Relaxed structures from a DFT study of Co on Mo's site in MoSi2 (I4/mmm)

They can include metastable forms and reference structures, such as a clean host or a free molecule. Learned potentials proposed many of the starting structures, and made any amorphous part.

A periodic cell (CoMo35Si72, net moment 0.8 μB), relaxed in PBEsol:
108
Lattice="9.5715 0 0 0 9.5715 0 0 0 15.641" pbc="T T T"
Co 0 0 0
Mo 3.21 0 0
Mo 6.362 0 0
Mo 0 3.21 0
Mo 3.185 3.185 0
Mo 6.387 3.185 0
Mo 0 6.362 0
Mo 3.185 6.387 0
Mo 6.387 6.387 0
Si 1.574 1.574 1.265
Si 4.786 1.602 1.295
Si 7.998 1.574 1.265
Si 1.602 4.786 1.295
Si 4.786 4.786 1.281
Si 7.969 4.786 1.295
Si 1.574 7.998 1.265
Si 4.786 7.969 1.295
Si 7.998 7.998 1.265
Si 0 0 2.618
Si 3.194 0 2.609
Si 6.378 0 2.609
Si 0 3.194 2.609
Si 3.185 3.185 2.616
Si 6.386 3.185 2.616
Si 0 6.378 2.609
Si 3.185 6.386 2.616
Si 6.386 6.386 2.616
Mo 1.587 1.587 3.893
Mo 4.786 1.595 3.912
Mo 7.984 1.587 3.893
Mo 1.595 4.786 3.912
Mo 4.786 4.786 3.902
Mo 7.976 4.786 3.912
Mo 1.587 7.984 3.893
Mo 4.786 7.976 3.912
Mo 7.984 7.984 3.893
Si 0 0 5.199
Si 3.191 0 5.197
Si 6.38 0 5.197
Si 0 3.191 5.197
Si 3.189 3.189 5.195
Si 6.382 3.189 5.195
Si 0 6.38 5.197
Si 3.189 6.382 5.195
Si 6.382 6.382 5.195
Si 1.596 1.596 6.529
Si 4.786 1.597 6.53
Si 7.975 1.596 6.529
Si 1.597 4.786 6.53
Si 4.786 4.786 6.528
Si 7.975 4.786 6.53
Si 1.596 7.975 6.529
Si 4.786 7.975 6.53
Si 7.975 7.975 6.529
Mo 0 0 7.82
Mo 3.188 0 7.82
Mo 6.383 0 7.82
Mo 0 3.188 7.82
Mo 3.191 3.191 7.82
Mo 6.381 3.191 7.82
Mo 0 6.383 7.82
Mo 3.191 6.381 7.82
Mo 6.381 6.381 7.82
Si 1.596 1.596 9.112
Si 4.786 1.597 9.111
Si 7.975 1.596 9.112
Si 1.597 4.786 9.111
Si 4.786 4.786 9.113
Si 7.975 4.786 9.111
Si 1.596 7.975 9.112
Si 4.786 7.975 9.111
Si 7.975 7.975 9.112
Si 0 0 10.442
Si 3.191 0 10.444
Si 6.38 0 10.444
Si 0 3.191 10.444
Si 3.189 3.189 10.446
Si 6.382 3.189 10.446
Si 0 6.38 10.444
Si 3.189 6.382 10.446
Si 6.382 6.382 10.446
Mo 1.587 1.587 11.748
Mo 4.786 1.595 11.729
Mo 7.984 1.587 11.748
Mo 1.595 4.786 11.729
Mo 4.786 4.786 11.739
Mo 7.976 4.786 11.729
Mo 1.587 7.984 11.748
Mo 4.786 7.976 11.729
Mo 7.984 7.984 11.748
Si 0 0 13.023
Si 3.194 0 13.032
Si 6.378 0 13.032
Si 0 3.194 13.032
Si 3.185 3.185 13.025
Si 6.386 3.185 13.025
Si 0 6.378 13.032
Si 3.185 6.386 13.025
Si 6.386 6.386 13.025
Si 4.786 1.602 14.346
Si 1.602 4.786 14.346
Si 7.969 4.786 14.346
Si 4.786 7.969 14.346
Si 1.574 1.574 14.376
Si 7.998 1.574 14.376
Si 4.786 4.786 14.36
Si 1.574 7.998 14.376
Si 7.998 7.998 14.376

A periodic cell (CoMo35Si72, net moment 1.9 μB), relaxed in r2SCAN:
108
Lattice="9.6055 0 0 0 9.6055 0 0 0 15.636" pbc="T T T"
Co 0 0 0
Mo 3.203 0 0
Mo 6.402 0 0
Mo 0 3.203 0
Mo 3.198 3.198 0
Mo 6.407 3.198 0
Mo 0 6.402 0
Mo 3.198 6.407 0
Mo 6.407 6.407 0
Si 1.593 1.593 1.273
Si 4.803 1.61 1.292
Si 8.012 1.593 1.273
Si 1.61 4.803 1.292
Si 4.803 4.803 1.28
Si 7.996 4.803 1.292
Si 1.593 8.012 1.273
Si 4.803 7.996 1.292
Si 8.012 8.012 1.273
Si 0 0 2.631
Si 3.206 0 2.616
Si 6.4 0 2.616
Si 0 3.206 2.616
Si 3.199 3.199 2.62
Si 6.406 3.199 2.62
Si 0 6.4 2.616
Si 3.199 6.406 2.62
Si 6.406 6.406 2.62
Mo 1.595 1.595 3.894
Mo 4.803 1.601 3.908
Mo 8.01 1.595 3.894
Mo 1.601 4.803 3.908
Mo 4.803 4.803 3.902
Mo 8.005 4.803 3.908
Mo 1.595 8.01 3.894
Mo 4.803 8.005 3.908
Mo 8.01 8.01 3.894
Si 0 0 5.197
Si 3.204 0 5.195
Si 6.402 0 5.195
Si 0 3.204 5.195
Si 3.201 3.201 5.194
Si 6.404 3.201 5.194
Si 0 6.402 5.195
Si 3.201 6.404 5.194
Si 6.404 6.404 5.194
Si 1.602 1.602 6.53
Si 4.803 1.602 6.531
Si 8.004 1.602 6.53
Si 1.602 4.803 6.531
Si 4.803 4.803 6.529
Si 8.003 4.803 6.531
Si 1.602 8.004 6.53
Si 4.803 8.003 6.531
Si 8.004 8.004 6.53
Mo 0 0 7.818
Mo 3.2 0 7.818
Mo 6.405 0 7.818
Mo 0 3.2 7.818
Mo 3.202 3.202 7.818
Mo 6.403 3.202 7.818
Mo 0 6.405 7.818
Mo 3.202 6.403 7.818
Mo 6.403 6.403 7.818
Si 1.602 1.602 9.106
Si 4.803 1.602 9.105
Si 8.004 1.602 9.106
Si 1.602 4.803 9.105
Si 4.803 4.803 9.106
Si 8.003 4.803 9.105
Si 1.602 8.004 9.106
Si 4.803 8.003 9.105
Si 8.004 8.004 9.106
Si 0 0 10.439
Si 3.204 0 10.441
Si 6.402 0 10.441
Si 0 3.204 10.441
Si 3.201 3.201 10.442
Si 6.404 3.201 10.442
Si 0 6.402 10.441
Si 3.201 6.404 10.442
Si 6.404 6.404 10.442
Mo 1.595 1.595 11.742
Mo 4.803 1.601 11.728
Mo 8.01 1.595 11.742
Mo 1.601 4.803 11.728
Mo 4.803 4.803 11.734
Mo 8.005 4.803 11.728
Mo 1.595 8.01 11.742
Mo 4.803 8.005 11.728
Mo 8.01 8.01 11.742
Si 0 0 13.005
Si 3.206 0 13.02
Si 6.4 0 13.02
Si 0 3.206 13.02
Si 3.199 3.199 13.016
Si 6.406 3.199 13.016
Si 0 6.4 13.02
Si 3.199 6.406 13.016
Si 6.406 6.406 13.016
Si 4.803 1.61 14.344
Si 1.61 4.803 14.344
Si 7.996 4.803 14.344
Si 4.803 7.996 14.344
Si 1.593 1.593 14.363
Si 8.012 1.593 14.363
Si 4.803 4.803 14.356
Si 1.593 8.012 14.363
Si 8.012 8.012 14.363

A periodic cell (CoMo35Si72, net moment 1.2 μB), relaxed in RPBE:
108
Lattice="9.6936 0 0 0 9.6936 0 0 0 15.8085" pbc="T T T"
Co 0 0 0
Mo 3.244 0 0
Mo 6.45 0 0
Mo 0 3.244 0
Mo 3.227 3.227 0
Mo 6.467 3.227 0
Mo 0 6.45 0
Mo 3.227 6.467 0
Mo 6.467 6.467 0
Si 1.602 1.602 1.283
Si 4.847 1.623 1.308
Si 8.092 1.602 1.283
Si 1.623 4.847 1.308
Si 4.847 4.847 1.295
Si 8.07 4.847 1.308
Si 1.602 8.092 1.283
Si 4.847 8.07 1.308
Si 8.092 8.092 1.283
Si 0 0 2.65
Si 3.234 0 2.639
Si 6.46 0 2.639
Si 0 3.234 2.639
Si 3.227 3.227 2.645
Si 6.466 3.227 2.645
Si 0 6.46 2.639
Si 3.227 6.466 2.645
Si 6.466 6.466 2.645
Mo 1.609 1.609 3.936
Mo 8.085 1.609 3.936
Mo 4.847 4.847 3.944
Mo 1.609 8.085 3.936
Mo 8.085 8.085 3.936
Mo 4.847 1.616 3.953
Mo 1.616 4.847 3.953
Mo 8.078 4.847 3.953
Mo 4.847 8.078 3.953
Si 0 0 5.254
Si 3.233 0 5.253
Si 6.461 0 5.253
Si 0 3.233 5.253
Si 3.23 3.23 5.252
Si 6.463 3.23 5.252
Si 0 6.461 5.253
Si 3.23 6.463 5.252
Si 6.463 6.463 5.252
Si 1.616 1.616 6.599
Si 4.847 1.617 6.6
Si 8.077 1.616 6.599
Si 1.617 4.847 6.6
Si 4.847 4.847 6.599
Si 8.077 4.847 6.6
Si 1.616 8.077 6.599
Si 4.847 8.077 6.6
Si 8.077 8.077 6.599
Mo 0 0 7.904
Mo 3.229 0 7.904
Mo 6.464 0 7.904
Mo 0 3.229 7.904
Mo 3.232 3.232 7.904
Mo 6.462 3.232 7.904
Mo 0 6.464 7.904
Mo 3.232 6.462 7.904
Mo 6.462 6.462 7.904
Si 1.616 1.616 9.209
Si 4.847 1.617 9.208
Si 8.077 1.616 9.209
Si 1.617 4.847 9.208
Si 4.847 4.847 9.21
Si 8.077 4.847 9.208
Si 1.616 8.077 9.209
Si 4.847 8.077 9.208
Si 8.077 8.077 9.209
Si 0 0 10.554
Si 3.233 0 10.555
Si 6.461 0 10.555
Si 0 3.233 10.555
Si 3.23 3.23 10.557
Si 6.463 3.23 10.557
Si 0 6.461 10.555
Si 3.23 6.463 10.557
Si 6.463 6.463 10.557
Mo 1.609 1.609 11.872
Mo 4.847 1.616 11.855
Mo 8.085 1.609 11.872
Mo 1.616 4.847 11.855
Mo 4.847 4.847 11.864
Mo 8.078 4.847 11.855
Mo 1.609 8.085 11.872
Mo 4.847 8.078 11.855
Mo 8.085 8.085 11.872
Si 0 0 13.159
Si 3.234 0 13.169
Si 6.46 0 13.169
Si 0 3.234 13.169
Si 3.227 3.227 13.163
Si 6.466 3.227 13.163
Si 0 6.46 13.169
Si 3.227 6.466 13.163
Si 6.466 6.466 13.163
Si 1.602 1.602 14.525
Si 4.847 1.623 14.5
Si 8.092 1.602 14.525
Si 1.623 4.847 14.5
Si 4.847 4.847 14.514
Si 8.07 4.847 14.5
Si 1.602 8.092 14.525
Si 4.847 8.07 14.5
Si 8.092 8.092 14.525
